Relaxed structures: Fm-3m MgO(100) on F-43m ZnS(110)

9 cells of MgO(100) on 4 of ZnS(110), with [01-2] along [1-1-1]; the film is strained by +4.8% and −1.2% in the plane and −0.8% along its normal. The learned potential PET-MAD placed the film on the substrate, for up to three pairs of terminations. DFT then relaxed up to 6 Å on each side of the interface, with the rest of the substrate held and the rest of the film rigid, and the same atoms of each slab alone.

The strained slab of Fm-3m MgO(100) alone (81 Mg and 81 O atoms), relaxed in r2SCAN+rVV10:
162
Lattice="7.595 5.3705 0 -7.595 5.3705 0 0 0 30.24" pbc="T T F"
Mg -1.856 1.405 6.831
O 0.254 1.704 6.788
Mg 2.364 2.002 6.831
Mg -4.387 3.195 6.831
O -2.277 3.494 6.788
Mg -0.168 3.792 6.831
O 1.942 4.09 6.788
Mg 4.052 4.389 6.831
O 6.161 4.687 6.788
Mg -6.919 4.986 6.831
O -4.809 5.284 6.788
Mg -2.699 5.582 6.831
O -0.59 5.881 6.788
Mg 1.52 6.179 6.831
O 3.63 6.477 6.788
O -3.121 7.671 6.788
Mg -1.012 7.969 6.831
O 1.098 8.268 6.788
O -1.856 1.405 8.893
Mg 0.254 1.704 8.885
O 2.364 2.002 8.893
O -4.387 3.195 8.893
Mg -2.278 3.494 8.885
O -0.168 3.792 8.893
Mg 1.942 4.09 8.885
O 4.052 4.389 8.893
Mg 6.161 4.687 8.885
O -6.919 4.986 8.893
Mg -4.809 5.284 8.885
O -2.699 5.582 8.893
Mg -0.59 5.881 8.885
O 1.52 6.179 8.893
Mg 3.63 6.477 8.885
Mg -3.122 7.671 8.885
O -1.012 7.969 8.893
Mg 1.098 8.268 8.885
Mg -1.855 1.405 10.968
O 0.254 1.704 10.967
Mg 2.364 2.002 10.968
Mg -4.387 3.195 10.968
O -2.278 3.494 10.967
Mg -0.168 3.792 10.968
O 1.942 4.091 10.967
Mg 4.052 4.389 10.968
O 6.161 4.687 10.967
Mg -6.919 4.986 10.968
O -4.809 5.284 10.967
Mg -2.699 5.582 10.968
O -0.59 5.881 10.967
Mg 1.52 6.179 10.968
O 3.63 6.477 10.967
O -3.121 7.671 10.967
Mg -1.012 7.969 10.968
O 1.098 8.268 10.967
O -1.856 1.405 13.045
Mg 0.254 1.704 13.045
O 2.364 2.002 13.045
O -4.387 3.196 13.045
Mg -2.278 3.494 13.045
O -0.168 3.792 13.045
Mg 1.942 4.091 13.045
O 4.052 4.389 13.045
Mg 6.161 4.687 13.045
O -6.919 4.986 13.045
Mg -4.809 5.284 13.045
O -2.7 5.582 13.045
Mg -0.59 5.881 13.045
O 1.52 6.179 13.045
Mg 3.63 6.478 13.045
Mg -3.121 7.671 13.045
O -1.012 7.969 13.045
Mg 1.098 8.268 13.045
Mg -1.856 1.405 15.12
O 0.254 1.704 15.12
Mg 2.364 2.002 15.12
Mg -4.387 3.196 15.12
O -2.278 3.494 15.12
Mg -0.168 3.792 15.12
O 1.942 4.091 15.12
Mg 4.052 4.389 15.12
O 6.161 4.687 15.12
Mg -6.919 4.986 15.12
O -4.809 5.284 15.12
Mg -2.7 5.582 15.12
O -0.59 5.881 15.12
Mg 1.52 6.179 15.12
O 3.63 6.478 15.12
O -3.121 7.671 15.12
Mg -1.012 7.969 15.12
O 1.098 8.268 15.12
O -1.856 1.405 17.195
Mg 0.254 1.704 17.195
O 2.364 2.002 17.195
O -4.387 3.196 17.195
Mg -2.278 3.494 17.195
O -0.168 3.792 17.195
Mg 1.942 4.091 17.195
O 4.052 4.389 17.195
Mg 6.161 4.687 17.195
O -6.919 4.986 17.195
Mg -4.809 5.284 17.195
O -2.7 5.582 17.195
Mg -0.59 5.881 17.195
O 1.52 6.179 17.195
Mg 3.63 6.478 17.195
Mg -3.121 7.671 17.195
O -1.012 7.969 17.195
Mg 1.098 8.268 17.195
Mg -1.857 1.405 19.272
O 0.253 1.703 19.257
Mg 2.362 2.002 19.272
Mg -4.389 3.195 19.272
O -2.279 3.493 19.257
Mg -0.169 3.792 19.272
O 1.941 4.09 19.257
Mg 4.05 4.389 19.272
O 6.16 4.686 19.257
Mg -6.92 4.986 19.272
O -4.81 5.283 19.257
Mg -2.701 5.582 19.272
O -0.591 5.88 19.257
Mg 1.518 6.179 19.272
O 3.628 6.477 19.257
O -3.123 7.67 19.257
Mg -1.013 7.969 19.272
O 1.097 8.267 19.257
O -1.857 1.404 21.329
Mg 0.255 1.704 21.347
O 2.362 2.001 21.329
O -4.389 3.195 21.329
Mg -2.277 3.494 21.347
O -0.169 3.791 21.329
Mg 1.942 4.091 21.347
O 4.05 4.388 21.329
Mg 6.162 4.688 21.347
O -6.92 4.985 21.329
Mg -4.809 5.284 21.347
O -2.701 5.582 21.329
Mg -0.589 5.881 21.347
O 1.518 6.178 21.329
Mg 3.63 6.478 21.347
Mg -3.121 7.671 21.347
O -1.013 7.968 21.329
Mg 1.099 8.268 21.347
Mg -1.855 1.405 23.413
O 0.255 1.703 23.434
Mg 2.365 2.002 23.413
Mg -4.386 3.195 23.413
O -2.277 3.493 23.434
Mg -0.167 3.792 23.413
O 1.942 4.09 23.434
Mg 4.053 4.388 23.413
O 6.162 4.686 23.434
Mg -6.918 4.985 23.413
O -4.809 5.283 23.434
Mg -2.699 5.582 23.413
O -0.589 5.88 23.434
Mg 1.521 6.179 23.413
O 3.63 6.477 23.434
O -3.121 7.67 23.434
Mg -1.011 7.969 23.413
O 1.099 8.267 23.434
